Relaxed structures: amorphous In65Zn18Si17 oxide

A learned potential made each cell by melting and quenching, and DFT then relaxed it at 0 K.

A cell of the glass, with its volume free (In26O60Si7Zn7), relaxed in r2SCAN+rVV10:
100
Lattice="10.8326 0 0 0 10.8326 0 0 0 10.8326" pbc="T T T"
In 1.597 2.569 0.14
O 10.4 3.405 0.138
O 3.316 6.778 0.249
In 9.795 0.289 0.349
In 6.651 5.017 0.371
O 4.378 1.306 0.556
O 2.271 4.424 0.628
O 7.428 10.303 0.659
O 1.79 9.176 0.814
O 4.67 9.204 0.831
O 6.988 3 0.95
In 10.205 5.154 1.507
O 8.204 5.45 1.728
O 2.158 1.348 1.859
O 5.408 5.246 2.025
In 3.4 5.5 2.015
O 10.262 10.324 2.172
O 8.919 1.783 2.326
O 0.857 6.764 2.319
In 6.206 9.739 2.318
Si 7.419 2.405 2.395
In 3.092 8.884 2.37
O 6.352 1.144 2.544
Zn 10.828 8.509 2.613
In 4.161 1.513 2.663
In 0.876 0.675 3.325
O 6.941 7.781 3.293
In 6.992 5.603 3.415
O 3.807 7.273 3.394
O 4.367 10.256 3.374
Zn 8.94 0.294 3.532
O 10.456 4.569 3.49
O 7.183 3.415 3.637
O 2.688 4.648 3.741
O 1.51 9.395 3.719
O 9.508 8.291 4.142
O 7.455 10.08 4.067
O 4.776 2.535 4.292
In 1.148 5.862 4.407
Si 7.908 8.539 4.385
O 0.683 2.513 4.478
O 2.579 0.927 4.814
O 10.283 0.169 4.944
Si 9.674 4.14 4.875
O 8.52 5.359 4.934
Si 4.317 7.039 4.911
O 5.47 5.878 4.991
In 4.127 4.216 5.238
In 6.59 2.224 5.384
O 8.942 2.81 5.406
In 0.341 9.242 5.525
In 3.794 10.196 5.456
Si 1.746 2.078 5.58
O 4.85 8.343 5.724
O 3.067 6.368 5.763
O 0.453 7.217 5.945
O 7.678 8.103 5.942
O 10.752 4.688 6.055
O 2.623 3.254 6.339
In 9.201 6.621 6.41
O 4.999 0.695 6.454
O 7.766 0.86 6.491
O 2.209 9.411 6.611
In 9.744 1.342 6.685
O 5.485 3.463 6.81
O 1.008 1.524 6.953
In 6.113 7.447 7.379
In 2.342 7.463 7.471
O 10.421 10.071 7.584
O 7.512 5.94 7.677
In 6.471 10.788 7.719
In 1.028 3.919 7.761
In 4.166 2.057 8.053
Zn 6.596 4.298 8.183
O 9.536 7.574 8.213
Zn 1.524 10.812 8.153
O 10.087 2.942 8.332
O 1.731 5.736 8.534
O 4.277 7.142 8.46
Si 10.336 8.881 8.715
O 6.491 9.055 8.681
O 3.344 0.189 8.754
O 6.043 1.619 8.876
O 1.086 8.506 9.01
O 2.596 3.115 9.057
Zn 8.662 6.28 9.489
O 8.201 4.262 9.634
O 5.326 4.449 9.663
In 3.404 5.101 9.661
Si 9.305 3.058 9.775
O 8.649 1.578 10.026
O 9.553 9.346 10.056
O 0.9 0.733 10.204
Zn 4.943 7.789 10.29
Zn 7.638 8.794 10.305
O 6.875 7.02 10.368
O 10.282 6.378 10.664
In 6.415 1.24 10.829
In 1.269 7.295 10.804
In 2.988 10.674 10.761

A cell of the glass, with its volume free (In26O60Si7Zn7), relaxed in r2SCAN+rVV10:
100
Lattice="11.0143 0 0 0 11.0143 0 0 0 11.0143" pbc="T T T"
In 0.451 2.678 0.01
In 3.554 2.62 0.17
In 2.814 7.871 0.249
O 10.343 10.948 0.305
O 5.111 1.263 0.421
In 8.153 7.925 0.464
O 6.638 9.475 0.514
O 1.921 1.327 0.696
Zn 10.988 5.941 0.812
In 8.369 3.984 1.015
O 9.117 5.95 1.147
O 3.462 9.672 1.342
In 5.649 5.416 1.415
In 7.037 0.438 1.46
O 9.825 8.549 1.548
O 3.917 4.138 1.622
O 0.471 4.057 1.668
O 1.43 6.872 1.717
O 4.176 6.892 1.655
Si 10.12 10.15 1.714
O 6.837 7.239 1.955
O 7.735 2.288 2.053
In 5.254 8.692 2.221
In 2.329 0.17 2.402
O 0.548 10.091 2.494
O 8.873 10.795 2.527
In 2.819 5.576 2.705
O 7.176 4.819 2.804
Zn 0.616 8.148 2.929
O 5.964 10.507 2.94
Zn 8.298 6.437 3.081
Si 0.558 3.602 3.242
O 1.425 2.244 3.405
In 6.953 3.02 3.766
O 10.037 3.414 3.782
O 4.996 2.076 3.93
O 1.255 4.874 4.049
O 4.439 8.516 4.239
O 2.874 0.011 4.343
Zn 8.577 10.893 4.437
O 9.388 7.002 4.497
O 3.64 6.004 4.638
In 4.975 10.87 4.667
O 1.19 8.059 4.778
O 8.294 1.83 5.056
Zn 1.877 1.817 5.238
Si 9.564 2.884 5.27
Si 4.352 7.322 5.337
O 10.253 10.49 5.278
Si 4.735 2.797 5.374
O 5.895 3.951 5.414
O 6.962 10.547 5.572
O 3.251 3.218 5.846
In 10.231 8.511 5.769
O 8.739 4.122 5.913
In 1.716 6.071 5.865
In 2.263 9.552 5.934
O 10.854 2.314 6.032
Zn 9.43 5.854 6.078
O 5.731 7.245 6.192
O 5.194 1.611 6.416
O 4.268 9.976 6.511
O 3.213 7.5 6.616
O 2 0.597 6.762
O 10.981 6.704 6.901
In 6.285 9.166 7.02
In 10.923 0.442 7.115
In 7.244 1.046 7.071
O 8.457 8.466 7.064
In 6.897 4.56 7.177
O 0.58 9.332 7.441
In 3.893 0.665 7.82
Zn 3.623 3.833 7.753
O 1.989 4.935 7.77
O 8.297 5.938 7.782
O 9.009 0.351 7.874
O 5.088 5.061 8.018
O 7.304 2.798 8.17
Si 8.105 7.458 8.295
O 5.942 10.837 8.392
In 4.547 6.955 8.494
In 0.128 7.75 8.811
O 6.591 7.802 8.755
O 4.23 2.524 9.069
O 0.33 1.252 9.209
Si 1.82 5.185 9.386
O 9.107 7.782 9.565
O 3.225 10.958 9.583
In 9.282 1.082 9.767
O 0.41 5.871 9.848
In 6.216 2.516 9.91
O 3.017 6.166 9.861
O 4.283 8.419 9.876
O 1.983 3.765 10.179
In 1.322 10.732 10.22
In 5.088 10.288 10.323
O 1.108 8.701 10.358
O 7.446 0.951 10.5
O 9.54 3.029 10.623
O 6.578 4.333 10.922

A cell of the glass, with its volume free (In26O60Si7Zn7), relaxed in r2SCAN+rVV10:
100
Lattice="10.8374 0 0 0 10.8374 0 0 0 10.8374" pbc="T T T"
Si 4.796 1.285 0.028
O 6.164 7.999 0.074
O 3.173 1.473 0.221
O 10.286 7.848 0.191
In 0.185 5.854 0.409
O 8.904 10.079 0.468
Zn 7.362 6.607 0.721
O 6.076 4.894 0.829
In 1.963 10.748 1.021
Zn 2.226 3.077 1.141
O 3.49 8.894 1.223
Si 9.872 9.037 1.214
In 5.46 9.632 1.302
O 5.515 0.971 1.499
O 3.977 6.215 1.543
In 9.9 1.691 1.569
O 8.558 3.411 1.739
O 3.977 3.473 1.844
Si 4.827 4.862 1.867
O 0.352 9.783 1.93
O 1.03 2.068 2.336
O 1.171 6.583 2.297
O 7.753 6.006 2.624
O 9.18 8.507 2.629
In 2.963 7.631 2.789
O 8.784 0.678 2.911
Si 8.537 4.591 2.9
O 3.276 0.361 2.993
O 10.143 4.96 2.958
O 6.268 8.802 3
In 4.646 2.018 3.229
Zn 7.87 9.839 3.353
O 5.237 4.936 3.463
Si 0.544 5.797 3.594
In 6.144 6.877 3.765
In 10.787 8.992 3.942
O 2.043 9.099 4.035
O 7.947 3.872 4.21
O 1.618 4.785 4.247
In 1.328 2.578 4.315
Si 2.864 10.473 4.397
O 4.102 7.128 4.459
In 8.245 1.715 4.592
O 6.079 1.832 4.594
O 0.096 6.966 4.629
O 3.366 2.906 4.839
O 10.28 2.479 5.059
O 1.948 0.684 5.247
In 3.672 5.046 5.191
O 7.572 10.539 5.177
O 4.119 9.992 5.295
O 10.375 10.175 5.5
Zn 5.757 0.15 5.697
O 6.47 6.195 5.736
O 8.478 7.864 6.03
In 6.97 4.13 6.074
Zn 10.056 6.622 6.275
In 3.758 8.18 6.525
O 8.906 5.039 6.582
O 7.917 2.313 6.675
O 4.97 4.044 6.744
O 2.941 6.271 6.7
Si 7.071 7.367 6.696
O 5.97 8.568 6.716
In 8.742 9.837 6.719
In 3.609 2.298 6.946
In 9.899 3.136 6.958
In 0.93 10.776 6.995
O 5.186 1 7.357
O 2.016 9.04 7.358
O 1.97 3.555 7.595
O 10.486 1.33 7.921
O 10.809 6.572 8.055
O 2.431 1.023 8.181
O 7.335 7.05 8.282
O 10.158 9.577 8.261
In 6.818 1.694 8.424
In 2.023 5.463 8.394
O 7.585 10.459 8.403
Zn 5.332 4.686 8.644
O 7.139 4.155 8.683
In 8.922 5.541 8.675
O 10.264 3.908 8.82
O 4.243 8.458 8.758
Zn 3.255 10.226 8.898
In 6.247 8.971 8.99
In 0.729 8.315 9.069
In 1.009 2.49 9.243
O 3.914 5.448 9.44
In 9.479 0.246 9.564
O 5.485 2.48 10.026
O 8.19 1.819 10.055
O 1.76 6.78 10.076
O 1.78 9.781 10.074
O 5.046 10.64 10.155
In 3.823 7.254 10.471
O 0.206 1.191 10.761
In 7.475 3.61 10.753
O 1.235 4.104 10.773
O 8.817 5.526 10.776

A cell of the glass, with its volume free (In26O59Si6Zn8), relaxed in r2SCAN+rVV10:
99
Lattice="10.8184 0 0 0 10.8184 0 0 0 10.8184" pbc="T T T"
O 10.113 8.036 0.047
In 9.986 1.957 0.099
In 4.78 2.881 0.241
O 0.473 3.668 0.195
O 1.859 6.206 0.183
O 1.807 9.487 0.152
In 7.242 0.147 0.426
In 7.157 5.032 0.51
Zn 3.71 5.831 0.591
O 2.894 1.733 0.676
O 9.502 10.754 0.65
O 8.69 3.275 1.121
In 8.302 7.981 1.137
In 0.914 7.728 1.259
Zn 10.181 4.743 1.43
O 3.675 4.144 1.604
O 8.775 5.926 1.581
O 6.498 6.814 1.643
In 2.321 0.029 1.723
In 5.113 8.391 1.729
In 1.77 3.247 1.845
O 6.275 3.365 1.761
O 6.713 9.664 2
O 0.704 1.386 2.274
O 7.749 1.199 2.426
Si 7.715 2.81 2.378
O 3.787 9.71 2.618
O 1.004 9.497 2.712
In 9.945 10.577 2.671
O 9.192 8.648 2.864
O 3.966 7.059 3.045
O 0.121 4.215 3.089
Zn 7.26 5.769 3.185
O 1.101 6.93 3.239
Zn 4.569 3.413 3.36
Zn 6.67 0.079 3.678
O 8.001 3.662 3.701
In 2.491 8.526 3.835
O 2.531 3.18 3.851
O 5.119 1.557 4.036
O 5.55 5.032 3.962
Si 4.603 6.282 4.334
In 10.008 7.487 4.314
O 9.861 0.7 4.443
In 1.544 5.028 4.388
In 0.913 1.684 4.525
O 8.284 6.288 4.675
O 2.679 0.488 4.763
In 9.371 4.445 5.07
O 3.339 5.723 5.219
O 5.498 7.348 5.226
Si 4.075 1.258 5.262
O 7.367 10.025 5.251
O 0.099 5.972 5.57
O 0.179 3.304 5.671
O 2.548 8.39 5.857
O 10.407 8.667 5.945
Zn 6.864 6.119 6.232
In 9.322 10.463 6.18
O 4.631 0.077 6.305
O 3.778 2.494 6.265
In 5.857 9.161 6.393
O 0.651 0.621 6.577
Zn 3.598 6.97 6.845
In 2.251 10.209 6.788
O 8.304 4.978 6.911
O 8.924 1.529 7.185
In 0.568 7.199 7.222
O 5.162 5.56 7.345
In 0.027 2.362 7.532
In 3.562 4.142 7.518
O 7.17 7.8 7.748
O 2.299 5.958 7.927
O 6.566 2.549 7.997
O 4.516 8.286 7.971
O 6.634 10.291 8.112
O 9.165 9.571 8.287
In 5.185 1.031 8.357
Si 8.049 2.18 8.393
O 1.586 3.408 8.398
Si 8.877 5.1 8.421
O 1.296 8.832 8.353
O 10.318 5.833 8.548
O 3.233 0.038 8.626
Si 7.647 9.125 8.636
O 9.119 3.481 8.798
In 5.689 6.684 9.042
O 4.056 2.787 9.08
O 0.322 1.019 9.42
O 7.762 5.712 9.444
In 2.284 1.721 9.499
Zn 1.155 5.102 9.508
In 3.129 8.833 9.478
O 8.214 1.394 9.801
In 10.687 9.737 9.773
O 7.368 8.917 10.233
O 5.278 5.026 10.393
O 5.489 0.962 10.546
O 4.428 7.667 10.67

A cell of the glass, with its volume free (In26O60Si7Zn7), relaxed in r2SCAN+rVV10:
100
Lattice="10.8223 0 0 0 10.8223 0 0 0 10.8223" pbc="T T T"
O 10.592 3.341 0.031
In 7.881 10.345 0.095
In 4.851 0.823 0.328
In 4.96 7.671 0.308
In 5.715 4.014 0.389
O 7.031 7.049 0.385
Si 1.67 7.17 0.559
In 8.616 2.841 0.814
O 9.156 8.956 0.778
In 2.194 3.997 0.851
O 6.023 9.829 0.961
O 6.603 2.183 1.284
O 9.846 0.97 1.413
O 1.349 5.827 1.402
O 9.216 5.965 1.403
O 4.064 4.522 1.521
In 0.024 9.779 1.626
O 1.593 8.318 1.741
Si 7.67 6.393 1.764
O 1.584 0.483 1.891
O 6.708 5.11 2.095
O 4.132 1.377 2.171
O 4.69 7.556 2.447
O 9.327 3.442 2.7
O 1.31 3.607 2.702
Si 2.914 0.524 2.808
In 10.7 5.219 2.79
In 0.309 1.858 2.873
O 7.78 7.496 2.981
In 6.244 9.036 2.966
In 4.814 5.504 3.239
In 5.998 1.838 3.278
O 3.434 9.916 3.383
O 7.07 0.02 3.598
In 2.644 7.922 3.577
O 10.357 9.487 3.667
O 2.388 1.372 4.119
Zn 9.477 7.835 4.146
O 4.996 3.585 4.162
O 0.348 6.704 4.227
Si 9.045 3.175 4.311
O 3.068 6.051 4.388
O 7.509 2.786 4.589
O 10.011 1.888 4.656
O 9.564 4.564 4.93
O 6.207 5.844 4.898
O 5.004 1.046 5.032
O 6.077 8.571 5.024
Zn 10.009 10.735 5.077
In 3.407 2.919 5.227
In 3.342 10.686 5.531
In 6.742 0.055 5.72
Si 6.618 7.196 5.688
O 2.86 8.685 5.719
In 1.452 5.688 5.791
In 6.316 3.952 5.907
O 8.29 7.252 5.851
O 0.904 0.168 6.038
O 1.658 3.627 5.973
O 8.615 10.293 6.342
Zn 9.258 5.551 6.601
Zn 1.208 9.326 6.825
O 3.2 1.464 6.886
In 1.087 1.923 7.095
O 6.667 1.946 7.101
O 4.537 3.879 7.1
O 10.762 8.023 7.056
O 5.987 7.068 7.211
O 5.345 9.964 7.156
O 7.725 4.556 7.366
In 3.998 8.078 7.446
O 0.108 5.348 7.535
O 2.647 6.465 7.533
In 8.855 8.591 7.516
In 4.79 1.943 8.111
O 10.224 2.483 8.191
In 8.132 2.649 8.395
Zn 0.832 6.972 8.429
O 2.418 9.405 8.369
In 3.612 4.973 8.665
Si 5.949 9.791 8.665
O 8.812 6.926 8.831
In 7.066 5.911 8.941
O 7.53 9.486 8.906
O 1.719 1.136 9.062
Zn 0.153 4.189 9.092
O 5.778 0.437 9.334
O 5.063 8.572 9.256
O 2.026 4.188 9.627
Si 2.083 10.417 9.62
O 5.222 5.624 9.781
O 8.54 1.268 9.986
O 4.498 2.689 10.041
In 10.704 1.331 10.144
O 7.593 3.978 10.071
O 0.506 7.305 10.255
O 0.593 10.129 10.306
O 3.067 7.073 10.605
Zn 9.407 7.308 10.647
O 3.278 10.404 10.68

A cell of the glass, with its volume free (In26O60Si7Zn7), relaxed in r2SCAN+rVV10:
100
Lattice="10.8457 0 0 0 10.8457 0 0 0 10.8457" pbc="T T T"
O 8.638 4.84 0.031
Zn 0.081 7.927 0.073
Si 8.03 9.255 0.058
O 6.976 10.631 0.412
O 0.046 3.203 0.491
O 2.563 0.976 0.631
O 0.574 6.125 0.928
O 4.037 8.831 0.887
O 2.59 4.186 1.092
Si 2.138 5.77 1.111
In 9.68 1.477 1.185
O 1.44 8.947 1.212
O 9.287 10.159 1.278
In 6.993 4.237 1.359
O 7.263 8.422 1.526
O 5.474 5.827 1.604
O 4.932 0.986 1.742
In 10.032 4.79 1.718
In 5.639 9.729 1.77
O 8.053 2.45 1.981
Si 3.324 1.068 2.099
Zn 0.335 10.09 2.179
O 2.736 6.298 2.541
O 0.258 1.064 2.68
O 8.24 5.37 2.691
In 3.93 4.394 2.767
In 2.841 8.501 2.764
O 3.042 2.404 3.034
In 6.563 1.638 3.148
In 8.444 9.248 3.063
O 5.802 3.558 3.201
O 2.93 10.722 3.152
O 0.256 4.239 3.373
In 6.062 6.718 3.42
O 6.719 10.458 3.449
O 4.94 8.511 3.497
O 10.485 9.008 3.702
In 1.482 1.57 4.281
O 7.741 7.628 4.286
Zn 8.645 5.688 4.481
O 4.627 5.435 4.557
O 2.608 8.289 4.808
O 8.963 10.745 4.825
Si 0.334 4.246 4.972
In 5.272 9.999 5.009
Si 10.212 9.756 5.14
O 5.738 1.402 5.165
Zn 5.602 3.486 5.222
O 0.071 2.696 5.489
O 1.852 4.604 5.469
In 2.962 6.379 5.531
O 10.186 5.393 5.596
O 0.711 10.632 5.599
O 7.834 3.006 5.757
O 7.395 5.56 5.963
In 7.685 0.973 6.208
O 9.828 8.618 6.22
O 2.495 1.969 6.269
In 7.651 7.963 6.354
O 6.804 9.921 6.568
O 4.035 10.157 6.643
O 5.569 7.663 6.696
In 2.096 9.317 6.651
Si 7.533 4.184 6.842
O 1.547 7.351 6.909
In 0.53 1.358 7.234
O 5.888 3.957 7.212
In 10.427 6.752 7.25
Zn 2.387 3.771 7.314
Zn 5.32 5.959 7.437
O 9.408 0.805 7.527
O 3.41 5.457 7.522
In 3.648 1.071 7.767
O 8.567 7.13 7.955
O 8.429 4.261 8.151
In 5.485 9.215 8.219
O 1.864 10.811 8.258
O 7.078 1.126 8.514
O 0.921 2.894 8.608
O 0.319 5.568 8.807
In 2.199 6.698 8.827
Si 8.602 0.668 8.956
O 3.587 2.85 8.959
O 3.852 8.175 9.028
Zn 5.184 3.969 9.187
In 9.995 3.836 9.432
O 5.892 5.79 9.398
O 1.125 8.42 9.414
O 4.53 10.842 9.371
O 8.7 10.022 9.525
In 7.922 6.465 9.732
O 6.675 8.397 9.908
O 9.227 1.763 9.976
In 2.636 9.658 10.198
In 5.895 1.243 10.341
In 2 2.755 10.488
O 2.995 6.334 10.711
In 4.954 7.176 10.714
O 5.81 3.192 10.833
O 9.056 7.875 10.813
